Relaxed structures: R-3 ZnGeO3(0001) on P3121 AlAsO4(0001)

4 cells of ZnGeO3(0001) on 4 of AlAsO4(0001), with [11-20] along [11-20]; the film is strained by −0.1% and −0.1% in the plane and +0.2% along its normal. The learned potential PET-MAD placed the film on the substrate, for up to three pairs of terminations. DFT then relaxed up to 6 Å on each side of the interface, with the rest of the substrate held and the rest of the film rigid, and the same atoms of each slab alone.

The interface (20 Al, 20 As, 32 Ge, 176 O and 32 Zn atoms), relaxed in r2SCAN+rVV10:
280
Lattice="9.917 0 0 -4.9585 8.5884 0 0 0 50.4" pbc="T T F"
O 3.494 8.471 7.082
O 1.293 5.022 7.362
O -2.058 8.518 7.356
O -1.445 3.901 7.48
O 5.782 4.18 7.524
Al 4.256 1.014 7.562
O 5.675 0.034 7.795
Al -2.66 5.194 7.864
As 0.023 4.566 8.227
As 7.442 0.261 8.262
O 3.868 2.511 8.44
O -3.512 6.684 8.569
As 4.735 3.927 8.852
As -2.834 8.201 8.878
O 7.306 1.677 9.126
O -1.172 5.628 9.053
O 3.72 5.197 9.216
O 1.161 0.906 9.266
O 0.611 3.686 9.585
O 2.937 7.861 9.65
O -1.623 8.152 10.024
O 5.757 3.74 10.134
Al 1.283 2.336 10.428
Al 3.776 6.564 10.424
Al 6.499 2.178 10.556
Al -1.051 6.541 10.554
O 2.931 2.506 11.088
O 0.546 6.844 11.095
O 5.448 6.797 11.077
O 7.91 2.769 11.31
O 5.39 1.583 11.822
O 0.441 1.688 11.831
O -2.026 5.998 11.898
O 2.933 5.977 11.858
As -1.114 1.929 12.418
As 3.845 1.929 12.418
As -3.593 6.223 12.418
As 1.366 6.223 12.418
O 3.237 0.441 12.911
O 8.195 0.441 12.911
O 0.758 4.735 12.911
O 5.716 4.735 12.911
O -1.241 2.978 13.732
O 3.717 2.978 13.732
O -3.72 7.272 13.732
O 1.238 7.272 13.732
Al 2.241 0 14.286
Al 7.199 0 14.286
Al -0.239 4.294 14.286
Al 4.72 4.294 14.286
O 1.238 1.317 14.84
O 6.197 1.317 14.84
O -1.241 5.611 14.84
O 3.717 5.611 14.84
O 0.758 3.853 15.661
O 5.716 3.853 15.661
O -1.722 8.147 15.661
O 3.237 8.147 15.661
As 1.366 2.365 16.154
As 6.324 2.365 16.154
As -1.114 6.66 16.154
As 3.845 6.66 16.154
O 2.958 2.583 16.647
O 7.917 2.583 16.647
O 0.479 6.877 16.647
O 5.437 6.877 16.647
O 0.521 1.73 17.468
O 5.48 1.73 17.468
O -1.958 6.025 17.468
O 3 6.025 17.468
Al -1.12 1.94 18.021
Al 3.838 1.94 18.021
Al -3.6 6.235 18.021
Al 1.359 6.235 18.021
O 3.199 0.414 18.575
O 8.158 0.414 18.575
O 0.72 4.708 18.575
O 5.679 4.708 18.575
O -1.236 3.024 19.396
O 3.722 3.024 19.396
O -3.716 7.318 19.396
O 1.243 7.318 19.396
As -0.224 4.262 19.893
As 4.732 4.268 19.894
As -2.703 8.556 19.893
As 2.253 8.563 19.894
O 1.241 1.18 20.448
O 6.241 1.224 20.441
O -1.239 5.474 20.448
O 3.762 5.518 20.441
O 0.807 3.827 21.139
O -1.672 8.121 21.139
O 5.735 3.852 21.171
O 3.256 8.146 21.171
Al 1.486 2.343 21.738
Al -0.993 6.637 21.738
Al 6.377 2.348 21.781
Al 3.898 6.642 21.781
O 3.169 2.292 22.152
O 0.69 6.586 22.152
O 8.045 2.594 22.293
O 5.566 6.888 22.294
O 5.567 1.843 23.246
O 3.088 6.137 23.246
O 0.646 2.026 23.263
O -1.833 6.32 23.263
As -1.002 2.045 23.609
As 3.938 2.017 23.628
As -3.482 6.339 23.609
As 1.459 6.311 23.628
O 8.489 0.54 24.15
O 6.01 4.834 24.15
O 3.441 0.566 24.331
O 0.962 4.86 24.331
O 3.603 3.307 24.598
O 1.124 7.601 24.598
O -1.164 3.248 24.855
O -3.643 7.542 24.855
Zn 7.013 4.129 25.598
Zn 4.534 8.423 25.597
Al 0.256 4.013 25.66
Al -2.223 8.307 25.66
Zn 3.426 3.207 26.465
Zn 0.947 7.501 26.464
O 1.429 3.21 26.804
O -1.05 7.504 26.803
O 1.927 0.528 27.011
O -0.632 1.433 26.978
O -0.552 4.822 27.012
O -3.112 5.728 26.978
O 4.277 1.582 27.143
O 6.494 3.204 27.144
O 1.798 5.876 27.143
O 4.015 7.498 27.144
O 6.79 0.437 27.179
O 4.311 4.731 27.179
Ge 0.847 1.771 27.947
Ge -1.633 6.065 27.947
Ge 5.895 1.756 28.049
Ge 3.416 6.051 28.049
Ge 8.344 0.325 28.23
Ge 5.865 4.62 28.23
Ge 3.378 0.446 28.31
Ge 0.899 4.74 28.31
O 2.375 1.742 29.133
O 0.244 3.199 29.073
O -0.105 6.036 29.133
O -2.235 7.493 29.073
O 4.972 0.5 29.227
O 0.064 0.568 29.206
O 7.414 1.633 29.221
O 2.493 4.794 29.228
O -2.415 4.862 29.206
O 4.935 5.928 29.222
O 5.252 3.127 29.255
O 2.772 7.421 29.255
Zn -1.581 3.215 29.922
Zn -4.061 7.51 29.922
Zn 3.423 3.234 29.998
Zn 0.944 7.528 29.997
Zn 0.901 1.78 30.9
Zn 5.88 1.803 30.921
Zn -1.578 6.074 30.9
Zn 3.401 6.098 30.921
O 1.769 0.176 31.677
O 6.728 0.176 31.677
O -0.919 1.854 31.676
O 4.04 1.854 31.676
O 1.882 3.342 31.678
O 6.84 3.342 31.678
O -0.71 4.47 31.677
O 4.249 4.47 31.677
O -3.398 6.148 31.676
O 1.56 6.148 31.676
O -0.598 7.636 31.678
O 4.361 7.636 31.678
Ge 3.39 0.359 32.589
Ge 8.349 0.359 32.589
Ge 0.911 4.654 32.589
Ge 5.87 4.654 32.589
Ge -1.568 3.222 32.881
Ge 3.39 3.222 32.881
Ge -4.048 7.516 32.881
Ge 0.911 7.516 32.881
O -0.059 0.239 33.793
O 4.9 0.239 33.793
O 2.742 1.726 33.795
O 7.701 1.726 33.795
O 0.051 3.407 33.793
O 5.009 3.407 33.793
O -2.538 4.533 33.793
O 2.42 4.533 33.793
O 0.263 6.021 33.795
O 5.222 6.021 33.795
O -2.429 7.701 33.793
O 2.53 7.701 33.793
Zn 0.911 1.791 34.575
Zn 5.87 1.791 34.575
Zn -1.568 6.085 34.575
Zn 3.391 6.085 34.575
Zn 3.39 0.36 35.5
Zn 8.348 0.36 35.5
Zn 0.911 4.654 35.5
Zn 5.869 4.654 35.5
O 1.56 0.423 36.282
O 6.519 0.423 36.282
O -0.598 1.911 36.284
O 4.361 1.911 36.284
O 1.769 3.039 36.283
O 6.728 3.039 36.283
O -0.919 4.717 36.282
O 4.04 4.717 36.282
O -3.077 6.205 36.284
O 1.882 6.205 36.284
O -0.71 7.333 36.283
O 4.249 7.333 36.283
Ge -1.568 3.222 37.195
Ge 3.39 3.222 37.195
Ge -4.048 7.516 37.195
Ge 0.911 7.516 37.195
Ge 0.911 1.79 37.487
Ge 5.869 1.79 37.487
Ge -1.568 6.085 37.487
Ge 3.39 6.085 37.487
O 0.263 0.295 38.401
O 5.222 0.295 38.401
O 2.53 1.975 38.398
O 7.489 1.975 38.398
O -0.059 3.102 38.399
O 4.9 3.102 38.399
O -2.216 4.589 38.401
O 2.742 4.589 38.401
O 0.051 6.27 38.398
O 5.009 6.27 38.398
O -2.538 7.396 38.399
O 2.42 7.396 38.399
Zn 3.391 0.36 39.189
Zn 8.35 0.36 39.189
Zn 0.912 4.654 39.189
Zn 5.87 4.654 39.189
Zn -1.566 3.225 40.08
Zn 3.393 3.225 40.08
Zn -4.045 7.519 40.08
Zn 0.913 7.519 40.08
O 1.861 0.478 40.906
O 6.819 0.478 40.906
O -0.7 1.631 40.906
O 4.259 1.631 40.906
O 1.579 3.271 40.906
O 6.537 3.271 40.906
O -0.618 4.773 40.906
O 4.34 4.773 40.906
O -3.179 5.925 40.906
O 1.779 5.925 40.906
O -0.901 7.565 40.906
O 4.058 7.565 40.906
Ge 0.913 1.794 41.9
Ge 5.871 1.794 41.9
Ge -1.567 6.088 41.9
Ge 3.392 6.088 41.9
Ge 3.392 0.363 42.058
Ge 8.35 0.363 42.058
Ge 0.912 4.657 42.058
Ge 5.871 4.657 42.058
O 0.007 0.55 43.017
O 4.966 0.55 43.017
O 2.442 1.632 43.018
O 7.4 1.632 43.018
O 0.289 3.199 43.018
O 5.247 3.199 43.018
O -2.472 4.844 43.017
O 2.486 4.844 43.017
O -0.038 5.926 43.018
O 4.921 5.926 43.018
O -2.191 7.494 43.018
O 2.768 7.494 43.018
Zn -1.565 3.225 43.298
Zn 3.394 3.225 43.298
Zn -4.044 7.519 43.298
Zn 0.914 7.519 43.298

The strained slab of R-3 ZnGeO3(0001) alone (32 Ge, 96 O and 32 Zn atoms), relaxed in r2SCAN+rVV10:
160
Lattice="9.917 0 0 -4.9585 8.5884 0 0 0 30.24" pbc="T T F"
Zn -1.569 3.217 6.861
Zn 3.39 3.217 6.86
Zn -4.048 7.511 6.861
Zn 0.91 7.511 6.86
O 1.862 0.517 7.14
O 6.821 0.516 7.141
O -0.661 1.598 7.141
O 4.296 1.599 7.141
O 1.536 3.243 7.14
O 6.494 3.242 7.14
O -0.617 4.811 7.14
O 4.341 4.811 7.141
O -3.141 5.892 7.141
O 1.817 5.893 7.141
O -0.943 7.537 7.14
O 4.015 7.536 7.139
Ge 0.913 1.786 8.1
Ge 5.871 1.785 8.1
Ge -1.567 6.08 8.1
Ge 3.391 6.08 8.1
Ge 3.392 0.355 8.258
Ge 8.351 0.355 8.258
Ge 0.912 4.649 8.258
Ge 5.871 4.649 8.258
O 0.048 0.517 9.251
O 5.006 0.517 9.252
O 2.444 1.67 9.254
O 7.403 1.669 9.253
O 0.249 3.171 9.253
O 5.207 3.171 9.253
O -2.432 4.812 9.251
O 2.526 4.811 9.252
O -0.035 5.964 9.253
O 4.923 5.964 9.253
O -2.231 7.466 9.253
O 2.727 7.465 9.253
Zn -1.566 3.218 10.077
Zn 3.393 3.218 10.077
Zn -4.045 7.513 10.077
Zn 0.914 7.513 10.077
Zn 0.914 1.791 10.967
Zn 5.872 1.791 10.967
Zn -1.565 6.085 10.967
Zn 3.393 6.085 10.967
O 1.772 0.176 11.76
O 6.731 0.176 11.76
O -0.916 1.854 11.759
O 4.042 1.854 11.759
O 1.884 3.342 11.761
O 6.843 3.342 11.761
O -0.707 4.47 11.76
O 4.251 4.47 11.76
O -3.396 6.148 11.759
O 1.563 6.148 11.759
O -0.595 7.636 11.761
O 4.363 7.636 11.761
Ge 3.393 0.359 12.672
Ge 8.351 0.359 12.672
Ge 0.914 4.654 12.672
Ge 5.872 4.654 12.672
Ge -1.566 3.222 12.964
Ge 3.393 3.222 12.964
Ge -4.045 7.516 12.964
Ge 0.914 7.516 12.964
O -0.056 0.239 13.876
O 4.902 0.239 13.876
O 2.745 1.726 13.877
O 7.703 1.726 13.877
O 0.054 3.407 13.875
O 5.012 3.407 13.875
O -2.535 4.533 13.876
O 2.423 4.533 13.876
O 0.266 6.021 13.877
O 5.224 6.021 13.877
O -2.426 7.701 13.875
O 2.533 7.701 13.875
Zn 0.914 1.791 14.657
Zn 5.873 1.791 14.657
Zn -1.565 6.085 14.657
Zn 3.393 6.085 14.657
Zn 3.393 0.36 15.582
Zn 8.351 0.36 15.582
Zn 0.913 4.654 15.582
Zn 5.872 4.654 15.582
O 1.563 0.423 16.364
O 6.522 0.423 16.364
O -0.595 1.911 16.366
O 4.364 1.911 16.366
O 1.772 3.039 16.365
O 6.731 3.039 16.365
O -0.916 4.717 16.364
O 4.042 4.717 16.364
O -3.074 6.205 16.366
O 1.884 6.205 16.366
O -0.707 7.333 16.365
O 4.251 7.333 16.365
Ge -1.566 3.222 17.277
Ge 3.393 3.222 17.277
Ge -4.045 7.516 17.277
Ge 0.914 7.516 17.277
Ge 0.914 1.79 17.569
Ge 5.872 1.79 17.569
Ge -1.566 6.085 17.569
Ge 3.393 6.085 17.569
O 0.266 0.295 18.483
O 5.224 0.295 18.483
O 2.533 1.975 18.481
O 7.491 1.975 18.481
O -0.056 3.102 18.481
O 4.902 3.102 18.481
O -2.214 4.589 18.483
O 2.745 4.589 18.483
O 0.053 6.27 18.481
O 5.012 6.27 18.481
O -2.536 7.396 18.481
O 2.423 7.396 18.481
Zn 3.394 0.36 19.271
Zn 8.352 0.36 19.271
Zn 0.915 4.654 19.271
Zn 5.873 4.654 19.271
Zn -1.563 3.225 20.162
Zn 3.395 3.225 20.162
Zn -4.043 7.519 20.162
Zn 0.916 7.519 20.162
O 1.864 0.478 20.988
O 6.822 0.478 20.988
O -0.697 1.631 20.988
O 4.261 1.631 20.988
O 1.581 3.271 20.988
O 6.54 3.271 20.988
O -0.616 4.773 20.988
O 4.343 4.773 20.988
O -3.177 5.925 20.988
O 1.782 5.925 20.988
O -0.898 7.565 20.988
O 4.061 7.565 20.988
Ge 0.915 1.794 21.983
Ge 5.874 1.794 21.983
Ge -1.564 6.088 21.983
Ge 3.395 6.088 21.983
Ge 3.394 0.363 22.14
Ge 8.353 0.363 22.14
Ge 0.915 4.657 22.14
Ge 5.874 4.657 22.14
O 0.01 0.55 23.1
O 4.968 0.55 23.1
O 2.444 1.632 23.1
O 7.403 1.632 23.1
O 0.291 3.199 23.1
O 5.25 3.199 23.1
O -2.469 4.844 23.1
O 2.489 4.844 23.1
O -0.035 5.926 23.1
O 4.924 5.926 23.1
O -2.188 7.494 23.1
O 2.771 7.494 23.1
Zn -1.562 3.225 23.38
Zn 3.396 3.225 23.38
Zn -4.041 7.519 23.38
Zn 0.917 7.519 23.38
